Relaxed structures: CN

In CN, one N atom in 16 was replaced by B or Cl. All runs used one cell of 32 atoms, in which the atoms and the lattice relaxed.

CN (Pnnm), relaxed in r2SCAN+rVV10:
{"group": "Pnnm", "cell": {"a": 3.928, "b": 5.279, "c": 2.362}, "sites": [["C", "4g", 0.0498, 0.1458, 0], ["N", "4g", 0.2439, 0.191, 0.5]]}

B substituting for N in CN (Pnnm), 1 in 16, relaxed in HSE06:
32
Lattice="-3.9111 0.023 -4.7574 3.9111 -0.023 -4.7574 3.9416 -5.3196 0" pbc="T T T"
C 2.172 -3.432 -8.328
C 1.774 -1.878 -8.336
N 1.013 -1.658 -7.168
C 4.129 -4.563 -7.139
N 2.927 -3.714 -7.146
C -0.179 -0.787 -7.137
C 2.168 -3.439 -5.964
C 1.789 -1.93 -6.022
N -0.964 -0.997 -5.964
N 0.979 -4.303 -5.946
N 4.879 -4.302 -5.94
N 2.97 -1.053 -5.949
C 0.225 -4.545 -4.757
C 4.09 -4.502 -4.757
N -0.95 -3.624 -4.757
N 2.92 -3.636 -4.757
N 4.932 -1.661 -4.757
B 1.044 -1.527 -4.757
C 3.724 -0.817 -4.757
C -0.234 -0.688 -4.757
N 0.979 -4.303 -3.569
N 4.879 -4.302 -3.575
C 2.168 -3.439 -3.551
N 2.97 -1.053 -3.565
N -0.964 -0.997 -3.551
C 1.789 -1.93 -3.493
C 4.129 -4.563 -2.376
N 2.927 -3.714 -2.369
C -0.179 -0.787 -2.377
N 1.013 -1.658 -2.347
C 2.172 -3.432 -1.187
C 1.774 -1.878 -1.179

B substituting for N in CN (Pnnm), 1 in 16, relaxed in PBEsol:
32
Lattice="-3.9249 0.0238 -4.7677 3.9249 -0.0238 -4.7677 3.9566 -5.3404 0" pbc="T T T"
C 1.778 -1.882 -8.355
C 2.184 -3.446 -8.345
C 4.148 -4.581 -7.155
N 2.942 -3.725 -7.162
N 1.014 -1.668 -7.184
C -0.183 -0.791 -7.153
N 0.988 -4.326 -5.958
N 4.9 -4.321 -5.953
C 2.179 -3.452 -5.977
C 1.791 -1.939 -6.035
N 2.976 -1.057 -5.962
N -0.971 -0.995 -5.977
C 0.232 -4.564 -4.768
C 4.108 -4.518 -4.768
N -0.949 -3.633 -4.768
N 2.935 -3.645 -4.768
N 4.947 -1.672 -4.768
B 1.039 -1.538 -4.768
C 3.731 -0.821 -4.768
C -0.235 -0.689 -4.768
N 0.988 -4.326 -3.577
N 4.9 -4.321 -3.583
C 2.179 -3.452 -3.559
N 2.976 -1.057 -3.574
N -0.971 -0.995 -3.559
C 1.791 -1.939 -3.5
C 4.148 -4.581 -2.38
N 2.942 -3.725 -2.373
N 1.014 -1.668 -2.351
C -0.183 -0.791 -2.383
C 2.184 -3.446 -1.19
C 1.778 -1.882 -1.181

B substituting for N in CN (Pnnm), 1 in 16, relaxed in r2SCAN:
32
Lattice="-3.9297 0.0234 -4.7722 3.9297 -0.0234 -4.7722 3.9608 -5.3501 0" pbc="T T T"
C 2.189 -3.449 -8.353
C 1.778 -1.888 -8.362
C 4.155 -4.591 -7.162
N 2.948 -3.728 -7.168
N 1.013 -1.674 -7.19
C -0.188 -0.789 -7.16
N 0.99 -4.335 -5.964
N 4.908 -4.331 -5.958
C 2.184 -3.457 -5.982
C 1.788 -1.944 -6.038
N 2.978 -1.055 -5.967
N -0.976 -0.994 -5.983
C 0.235 -4.574 -4.772
C 4.116 -4.531 -4.772
N 2.94 -3.655 -4.772
N -0.947 -3.635 -4.772
N 4.951 -1.677 -4.772
B 1.04 -1.544 -4.772
C 3.735 -0.82 -4.772
C -0.233 -0.696 -4.772
N 0.99 -4.335 -3.58
N 4.908 -4.331 -3.586
C 2.184 -3.457 -3.562
N 2.978 -1.055 -3.578
N -0.976 -0.994 -3.561
C 1.788 -1.944 -3.506
C 4.155 -4.591 -2.383
N 2.948 -3.728 -2.376
N 1.013 -1.674 -2.354
C -0.188 -0.789 -2.384
C 2.189 -3.449 -1.192
C 1.778 -1.888 -1.183

B substituting for N in CN (Pnnm), 1 in 16, relaxed in r2SCAN+rVV10:
32
Lattice="-3.9245 0.0237 -4.7696 3.9245 -0.0237 -4.7696 3.9561 -5.3376 0" pbc="T T T"
C 1.773 -1.885 -8.357
C 2.189 -3.44 -8.348
C 4.153 -4.581 -7.158
N 2.949 -3.716 -7.165
N 1.006 -1.674 -7.187
C -0.19 -0.787 -7.156
N 0.994 -4.329 -5.961
N 4.907 -4.324 -5.955
C 2.184 -3.449 -5.979
C 1.783 -1.94 -6.035
N -0.981 -0.986 -5.98
N 2.97 -1.048 -5.963
C 0.238 -4.565 -4.77
C 4.114 -4.521 -4.77
N -0.938 -3.621 -4.77
N 2.941 -3.642 -4.77
N 4.94 -1.677 -4.77
B 1.032 -1.544 -4.77
C 3.728 -0.818 -4.77
C -0.236 -0.695 -4.77
N 0.994 -4.329 -3.578
N 4.907 -4.324 -3.584
C 2.184 -3.449 -3.561
N -0.981 -0.986 -3.559
N 2.97 -1.048 -3.576
C 1.783 -1.94 -3.505
C 4.153 -4.581 -2.381
N 2.949 -3.716 -2.375
N 1.006 -1.674 -2.353
C -0.19 -0.787 -2.383
C 2.189 -3.44 -1.191
C 1.773 -1.885 -1.182

Cl substituting for N in CN (Pnnm), 1 in 16, relaxed in HSE06:
32
Lattice="-4.0443 0.1873 -4.7304 4.0443 -0.1873 -4.7304 4.2957 -5.8025 0" pbc="T T T"
C 2.434 -3.775 -8.318
C 1.943 -2.176 -8.306
C 4.415 -4.933 -7.105
N 3.192 -4.017 -7.127
N 1.302 -1.995 -7.134
C -0.454 -0.535 -7.07
C 2.121 -2.248 -6.096
N 5.165 -4.722 -5.907
N 1.185 -4.561 -5.913
C 2.45 -3.734 -5.932
N 3.209 -1.322 -5.938
N -0.943 -0.95 -5.912
C 0.46 -4.869 -4.73
C 4.345 -4.85 -4.73
N -0.867 -4.009 -4.73
N 3.223 -3.855 -4.73
N 5.21 -2.036 -4.73
Cl 1.036 -1.878 -4.73
C 3.985 -1.091 -4.73
C -0.7 -0.316 -4.73
N 5.165 -4.722 -3.553
N 1.185 -4.561 -3.548
C 2.45 -3.734 -3.529
N 3.209 -1.322 -3.523
N -0.943 -0.95 -3.549
C 2.121 -2.248 -3.365
C 4.415 -4.933 -2.356
C -0.454 -0.535 -2.391
N 3.192 -4.017 -2.334
N 1.302 -1.995 -2.327
C 1.943 -2.176 -1.155
C 2.434 -3.775 -1.143

Cl substituting for N in CN (Pnnm), 1 in 16, relaxed in PBEsol:
32
Lattice="-4.064 0.1809 -4.745 4.064 -0.1809 -4.745 4.3076 -5.7988 0" pbc="T T T"
C 2.444 -3.772 -8.343
C 1.937 -2.166 -8.333
N 3.203 -4.008 -7.15
N 1.297 -1.99 -7.156
C 4.439 -4.939 -7.128
C -0.434 -0.546 -7.096
C 2.126 -2.24 -6.118
C 2.456 -3.73 -5.95
N 3.217 -1.317 -5.953
N 5.187 -4.721 -5.926
N 1.187 -4.568 -5.93
N -0.957 -0.951 -5.929
C 0.46 -4.872 -4.745
C 4.372 -4.853 -4.745
N -0.877 -4 -4.745
N 3.228 -3.857 -4.745
N 5.224 -2.028 -4.745
Cl 1.01 -1.86 -4.745
C 3.991 -1.089 -4.745
C -0.69 -0.326 -4.745
N 5.187 -4.721 -3.564
N 1.187 -4.568 -3.56
N -0.957 -0.951 -3.561
C 2.456 -3.73 -3.54
N 3.217 -1.317 -3.537
C 2.126 -2.24 -3.372
C 4.439 -4.939 -2.362
C -0.434 -0.546 -2.394
N 3.203 -4.008 -2.34
N 1.297 -1.99 -2.334
C 1.937 -2.166 -1.157
C 2.444 -3.772 -1.147

Cl substituting for N in CN (Pnnm), 1 in 16, relaxed in r2SCAN:
32
Lattice="-4.0833 0.1991 -4.7401 4.0833 -0.1991 -4.7401 4.3508 -5.8719 0" pbc="T T T"
C 2.472 -3.816 -8.337
C 1.948 -2.216 -8.326
N 1.327 -2.025 -7.154
C 4.474 -5.003 -7.123
N 3.234 -4.046 -7.145
C -0.47 -0.518 -7.089
C 2.147 -2.28 -6.117
N 3.24 -1.344 -5.952
N 5.221 -4.791 -5.922
N 1.211 -4.618 -5.924
C 2.494 -3.767 -5.946
N -0.939 -0.949 -5.918
C 0.501 -4.933 -4.74
C 4.404 -4.916 -4.74
N -0.876 -4.035 -4.74
N 3.263 -3.898 -4.74
N 5.262 -2.087 -4.74
Cl 1.034 -1.918 -4.74
C 4.008 -1.109 -4.74
C -0.704 -0.309 -4.74
N 5.221 -4.791 -3.558
N 1.211 -4.618 -3.556
N -0.939 -0.949 -3.562
C 2.494 -3.767 -3.534
N 3.24 -1.344 -3.528
C 2.147 -2.28 -3.364
C 4.474 -5.003 -2.357
C -0.47 -0.518 -2.391
N 3.234 -4.046 -2.335
N 1.327 -2.025 -2.326
C 1.948 -2.216 -1.154
C 2.472 -3.816 -1.143

Cl substituting for N in CN (Pnnm), 1 in 16, relaxed in r2SCAN+rVV10:
32
Lattice="-4.0714 0.1906 -4.7395 4.0714 -0.1906 -4.7395 4.3277 -5.8332 0" pbc="T T T"
C 2.462 -3.791 -8.335
C 1.938 -2.196 -8.324
N 1.307 -2.01 -7.152
C 4.459 -4.971 -7.121
N 3.226 -4.017 -7.144
C -0.464 -0.525 -7.087
C 2.129 -2.26 -6.114
N 5.208 -4.765 -5.92
N 1.207 -4.599 -5.924
C 2.481 -3.743 -5.945
N 3.219 -1.324 -5.949
N -0.948 -0.947 -5.919
C 0.489 -4.907 -4.739
C 4.387 -4.883 -4.739
N -0.871 -4.016 -4.739
N 3.254 -3.864 -4.739
N 5.238 -2.063 -4.739
Cl 1.018 -1.9 -4.739
C 3.993 -1.096 -4.739
C -0.712 -0.307 -4.739
N 5.208 -4.765 -3.559
N 1.207 -4.599 -3.555
N -0.948 -0.947 -3.56
C 2.481 -3.743 -3.534
N 3.219 -1.324 -3.53
C 2.129 -2.26 -3.365
C 4.459 -4.971 -2.358
C -0.464 -0.525 -2.392
N 3.226 -4.017 -2.335
N 1.307 -2.01 -2.327
C 1.938 -2.196 -1.155
C 2.462 -3.791 -1.144
